Relaxed structures from a DFT study of Si on Hf's site next to interstitial H in HfSiO4 (I41/amd)

They can include metastable forms, forms that only their symmetry keeps from distorting, and reference structures, such as a clean host or a free molecule. Many lattices were held, and may come from another functional. Learned potentials proposed many of the starting structures, and made any amorphous part.

A supercell with the defect (1 H, 15 Hf, 64 O and 17 Si atoms, charge +1), relaxed in r2SCAN:
97
Lattice="-6.5812 -6.5812 -5.9708 -6.5812 6.5812 5.9708 -6.5812 6.5812 -5.9708" pbc="T T T"
O -13.159 0.45 -10.766
Si -13.159 1.668 -9.694
O -14.369 1.661 -8.612
O -11.944 1.682 -8.612
Hf -9.865 1.648 -8.207
O -9.909 -2.868 -7.866
O -9.909 -0.43 -7.858
O -9.894 3.72 -7.768
O -16.454 3.621 -7.621
O -13.269 3.732 -7.168
Si -9.901 -1.652 -6.839
Hf -13.155 1.651 -6.716
Si -16.502 4.929 -6.726
Si -9.904 4.933 -6.691
O -11.075 1.53 -6.277
O -8.65 1.54 -6.305
O -8.58 -1.662 -5.823
O -10.942 -1.662 -5.58
O -17.711 4.924 -5.617
O -11.123 4.942 -5.63
O -8.707 4.928 -5.587
O -15.278 4.99 -5.633
Hf -6.451 -1.646 -5.301
Si -9.848 1.444 -5.209
Hf -13.212 4.946 -5.246
Hf -6.599 4.934 -5.183
O -6.593 -3.696 -4.811
O -13.147 0.42 -4.798
O -6.593 0.401 -4.807
O -6.589 2.838 -4.799
O -13.147 2.859 -4.822
O -13.141 7.039 -4.827
Si -9.422 -1.673 -4.361
O -9.74 -3.399 -4.216
O -9.747 0.074 -4.23
O -16.468 7.036 -4.151
O -9.874 2.646 -4.113
O -9.874 7.202 -4.121
Hf -16.473 4.938 -3.795
Si -13.149 1.646 -3.732
Si -6.584 1.621 -3.725
Hf -9.889 4.949 -3.738
Si -13.139 8.245 -3.726
O -7.967 -1.651 -3.43
O -11.944 4.942 -3.351
O -5.476 -1.649 -3.337
O -14.381 4.939 -3.326
O -7.81 4.936 -3.297
O -5.382 4.932 -3.32
H -11.294 -0.898 -2.807
O -11.934 1.579 -2.652
O -14.367 1.658 -2.655
O -14.366 8.22 -2.658
O -7.795 1.617 -2.64
O -5.367 1.621 -2.644
O -11.931 8.277 -2.642
Si -6.73 -1.647 -2.291
Si -13.148 4.937 -2.272
Hf -9.857 1.623 -2.175
Hf -3.285 1.64 -2.242
Si -6.581 4.935 -2.234
Hf -9.858 8.271 -2.173
O -9.864 3.728 -1.855
O -9.864 6.144 -1.858
O -3.303 -0.435 -1.799
O -10.028 -0.375 -1.724
O -6.684 -0.433 -1.208
O -13.101 3.723 -1.192
O -13.108 6.146 -1.186
O -6.551 3.729 -1.145
O -6.537 6.141 -1.146
O -13.234 10.298 -1.129
Si -9.819 4.939 -0.773
Hf -6.567 1.646 -0.743
Hf -13.159 1.652 -0.737
Hf -13.153 8.221 -0.742
O -11.091 1.73 -0.305
O -8.647 1.698 -0.308
O -2.07 1.743 -0.335
O -4.492 1.754 -0.31
O -11.091 8.14 -0.299
O -8.638 8.13 -0.302
O -11.022 4.936 0.333
O -8.617 4.94 0.317
Hf -6.572 4.953 0.733
Si -9.871 1.678 0.762
Si -3.267 1.827 0.762
Si -9.864 8.188 0.759
O -6.536 2.905 1.196
O -9.862 9.421 1.806
O -9.865 2.884 1.85
O -9.871 6.988 1.858
Hf -9.894 4.933 2.273
O -7.812 4.909 2.642
O -5.393 5.063 2.783
Si -6.695 4.943 3.8
O -6.684 6.155 4.861

A supercell with the defect (1 H, 15 Hf, 64 O and 17 Si atoms, charge +1), relaxed in HSE06:
97
Lattice="-6.5812 -6.5812 -5.9708 -6.5812 6.5812 5.9708 -6.5812 6.5812 -5.9708" pbc="T T T"
O -13.161 0.454 -10.767
Si -13.161 1.669 -9.693
O -14.367 1.663 -8.607
O -11.948 1.681 -8.609
Hf -9.866 1.648 -8.208
O -9.907 -2.865 -7.872
O -9.906 -0.432 -7.863
O -9.895 3.724 -7.769
O -16.456 3.619 -7.616
O -13.27 3.735 -7.168
Si -9.898 -1.652 -6.843
Hf -13.156 1.651 -6.716
Si -16.503 4.928 -6.723
Si -9.905 4.934 -6.69
O -11.072 1.527 -6.279
O -8.652 1.54 -6.309
O -8.576 -1.662 -5.831
O -10.934 -1.66 -5.584
O -17.708 4.925 -5.611
O -11.12 4.942 -5.625
O -8.711 4.929 -5.582
O -15.28 4.987 -5.628
Hf -6.447 -1.645 -5.303
Si -9.847 1.437 -5.21
Hf -13.212 4.945 -5.247
Hf -6.599 4.934 -5.181
O -6.592 -3.698 -4.813
O -13.146 0.42 -4.8
O -6.593 0.404 -4.81
O -6.59 2.835 -4.8
O -13.147 2.854 -4.825
O -13.141 7.042 -4.829
Si -9.418 -1.671 -4.375
O -9.736 -3.389 -4.226
O -9.742 0.064 -4.239
O -9.873 2.629 -4.106
O -16.466 7.041 -4.148
O -9.872 7.218 -4.116
Hf -16.472 4.939 -3.797
Si -13.148 1.645 -3.732
Si -6.585 1.62 -3.725
Hf -9.889 4.952 -3.735
Si -13.139 8.247 -3.726
O -7.966 -1.651 -3.437
O -11.944 4.941 -3.353
O -5.481 -1.648 -3.341
O -14.375 4.94 -3.33
O -7.807 4.937 -3.299
O -5.386 4.933 -3.322
H -11.299 -0.911 -2.808
O -14.364 1.656 -2.654
O -14.363 8.222 -2.657
O -11.937 1.579 -2.65
O -7.792 1.616 -2.636
O -5.37 1.619 -2.641
O -11.935 8.279 -2.64
Si -6.733 -1.647 -2.293
Si -13.146 4.938 -2.272
Hf -9.858 1.621 -2.169
Hf -3.285 1.641 -2.243
Si -6.582 4.935 -2.234
Hf -9.858 8.275 -2.168
O -9.863 3.732 -1.858
O -9.863 6.141 -1.86
O -3.305 -0.438 -1.8
O -10.027 -0.376 -1.721
O -6.688 -0.436 -1.207
O -13.1 3.726 -1.19
O -13.105 6.144 -1.185
O -6.553 3.733 -1.143
O -6.541 6.138 -1.144
O -13.236 10.302 -1.123
Si -9.819 4.94 -0.773
Hf -6.567 1.646 -0.744
Hf -13.16 1.652 -0.737
Hf -13.154 8.221 -0.742
O -11.089 1.73 -0.306
O -8.65 1.702 -0.308
O -2.072 1.744 -0.34
O -4.489 1.757 -0.313
O -11.09 8.141 -0.301
O -8.642 8.131 -0.303
O -11.02 4.937 0.334
O -8.62 4.94 0.318
Hf -6.578 4.952 0.73
Si -9.872 1.68 0.763
Si -3.266 1.834 0.759
Si -9.865 8.188 0.759
O -6.539 2.904 1.193
O -9.863 9.418 1.81
O -9.867 2.884 1.853
O -9.872 6.99 1.86
Hf -9.893 4.934 2.276
O -7.814 4.911 2.644
O -5.402 5.061 2.786
Si -6.699 4.944 3.804
O -6.685 6.153 4.867

A supercell with the defect (1 H, 15 Hf, 64 O and 17 Si atoms, charge +1), relaxed in PBEsol:
97
Lattice="-6.5812 -6.5812 -5.9708 -6.5812 6.5812 5.9708 -6.5812 6.5812 -5.9708" pbc="T T T"
O -13.158 0.447 -10.776
Si -13.16 1.667 -9.694
O -14.372 1.654 -8.602
O -11.942 1.685 -8.603
Hf -9.866 1.651 -8.208
O -9.915 -2.869 -7.872
O -9.914 -0.425 -7.862
O -9.889 3.721 -7.784
O -16.443 3.611 -7.626
O -13.269 3.73 -7.157
Si -9.903 -1.651 -6.833
Hf -13.157 1.652 -6.716
Si -16.505 4.922 -6.725
Si -9.9 4.934 -6.695
O -11.078 1.542 -6.287
O -8.649 1.552 -6.316
O -8.581 -1.662 -5.81
O -10.945 -1.66 -5.557
O -17.712 4.92 -5.606
O -11.122 4.941 -5.625
O -8.701 4.926 -5.582
O -15.276 5.007 -5.631
Hf -6.461 -1.646 -5.299
Si -9.849 1.457 -5.209
Hf -13.211 4.947 -5.249
Hf -6.601 4.934 -5.186
O -6.597 -3.695 -4.82
O -13.145 0.422 -4.809
O -6.598 0.399 -4.818
O -6.591 2.841 -4.81
O -13.154 2.864 -4.833
O -13.142 7.035 -4.837
Si -9.448 -1.671 -4.343
O -9.746 -3.414 -4.195
O -9.745 0.096 -4.212
O -9.874 2.666 -4.106
O -16.472 7.033 -4.139
O -9.873 7.185 -4.116
Hf -16.475 4.939 -3.792
Si -6.585 1.621 -3.727
Si -13.15 1.65 -3.733
Hf -9.89 4.946 -3.742
Si -13.14 8.243 -3.727
O -7.966 -1.649 -3.433
O -11.946 4.939 -3.363
O -5.47 -1.649 -3.345
O -14.388 4.94 -3.337
O -7.815 4.936 -3.306
O -5.382 4.932 -3.329
H -11.236 -0.904 -2.739
O -11.932 1.59 -2.646
O -7.799 1.619 -2.632
O -5.366 1.621 -2.636
O -14.369 1.658 -2.645
O -14.369 8.219 -2.65
O -11.929 8.274 -2.635
Si -6.727 -1.647 -2.289
Si -13.152 4.937 -2.273
Hf -9.861 1.624 -2.182
Hf -3.285 1.64 -2.242
Si -6.584 4.935 -2.234
Hf -9.858 8.265 -2.178
O -9.867 3.722 -1.862
O -9.868 6.143 -1.868
O -10.069 -0.392 -1.757
O -3.298 -0.432 -1.811
O -6.681 -0.429 -1.199
O -13.106 3.721 -1.183
O -13.113 6.149 -1.178
O -6.553 3.728 -1.133
O -6.534 6.143 -1.134
O -13.226 10.297 -1.122
Si -9.821 4.938 -0.771
Hf -6.567 1.647 -0.744
Hf -13.161 1.651 -0.738
Hf -13.154 8.222 -0.744
O -11.095 1.724 -0.318
O -8.649 1.685 -0.323
O -4.495 1.747 -0.321
O -2.07 1.74 -0.345
O -11.096 8.141 -0.31
O -8.636 8.123 -0.313
O -11.028 4.935 0.343
O -8.618 4.94 0.329
Hf -6.57 4.956 0.739
Si -9.873 1.675 0.76
Si -3.269 1.818 0.763
Si -9.865 8.19 0.756
O -6.536 2.905 1.184
O -9.858 9.426 1.814
O -9.863 2.885 1.855
O -9.872 6.988 1.866
Hf -9.89 4.935 2.27
O -7.801 4.911 2.627
O -5.366 5.077 2.783
Si -6.678 4.945 3.794
O -6.681 6.157 4.87

A supercell with the defect (1 H, 15 Hf, 64 O and 17 Si atoms, charge +1), relaxed in RPBE:
97
Lattice="-6.5812 -6.5812 -5.9708 -6.5812 6.5812 5.9708 -6.5812 6.5812 -5.9708" pbc="T T T"
O -13.154 0.443 -10.769
Si -13.159 1.665 -9.695
O -14.375 1.648 -8.614
O -11.938 1.689 -8.613
Hf -9.865 1.65 -8.206
O -9.918 -2.872 -7.86
O -9.917 -0.422 -7.849
O -9.89 3.717 -7.772
O -16.442 3.618 -7.631
O -13.275 3.726 -7.168
Si -9.906 -1.651 -6.829
Hf -13.156 1.653 -6.717
Si -16.501 4.927 -6.729
Si -9.901 4.934 -6.694
O -11.083 1.542 -6.273
O -8.647 1.55 -6.303
O -8.582 -1.663 -5.811
O -10.95 -1.662 -5.561
O -17.715 4.919 -5.622
O -11.128 4.939 -5.636
O -8.698 4.926 -5.591
O -15.272 5.005 -5.638
Hf -6.459 -1.647 -5.298
Si -9.85 1.457 -5.205
Hf -13.212 4.946 -5.248
Hf -6.6 4.933 -5.187
O -6.602 -3.691 -4.808
O -13.143 0.414 -4.796
O -6.601 0.395 -4.806
O -6.589 2.844 -4.8
O -13.152 2.866 -4.823
O -13.138 7.03 -4.826
Si -9.45 -1.672 -4.343
O -9.752 0.093 -4.213
O -9.874 2.675 -4.117
O -16.474 7.03 -4.149
O -9.874 7.177 -4.127
Hf -16.475 4.939 -3.794
Si -13.149 1.649 -3.733
Si -6.584 1.621 -3.726
Hf -9.89 4.945 -3.743
Si -13.139 8.243 -3.727
O -7.983 -1.648 -3.417
O -11.943 4.938 -3.354
O -5.471 -1.65 -3.333
O -14.393 4.94 -3.324
O -7.817 4.937 -3.296
O -5.378 4.931 -3.323
H -11.257 -0.903 -2.759
O -11.927 1.586 -2.656
O -14.372 1.659 -2.655
O -14.373 8.215 -2.66
O -7.801 1.623 -2.642
O -5.36 1.618 -2.646
O -11.925 8.278 -2.645
Si -6.735 -1.647 -2.291
Si -13.152 4.936 -2.272
Hf -9.857 1.624 -2.182
Hf -3.284 1.639 -2.241
Si -6.582 4.935 -2.235
Hf -9.858 8.269 -2.181
O -9.867 3.721 -1.853
O -9.871 6.149 -1.859
O -3.299 -0.428 -1.8
O -10.046 -0.381 -1.743
O -6.685 -0.426 -1.21
O -13.105 3.717 -1.192
O -13.111 6.151 -1.187
O -6.547 3.724 -1.145
O -6.528 6.146 -1.147
O -13.23 10.291 -1.133
Si -9.821 4.94 -0.773
Hf -6.566 1.645 -0.743
Hf -13.16 1.65 -0.739
Hf -13.154 8.221 -0.743
O -11.097 1.731 -0.306
O -8.642 1.691 -0.309
O -4.498 1.748 -0.309
O -2.066 1.74 -0.332
O -11.099 8.142 -0.299
O -8.632 8.123 -0.303
O -11.029 4.936 0.335
O -8.613 4.941 0.317
Hf -6.569 4.953 0.734
Si -9.872 1.676 0.761
Si -3.27 1.818 0.766
Si -9.863 8.19 0.757
O -6.535 2.909 1.195
O -9.86 2.889 1.847
O -3.172 3.168 1.775
O -9.856 9.43 1.804
O -9.87 6.985 1.857
Hf -9.892 4.935 2.273
O -7.8 4.91 2.634
O -5.348 5.051 2.791
Si -6.674 4.94 3.792
O -6.679 6.159 4.855
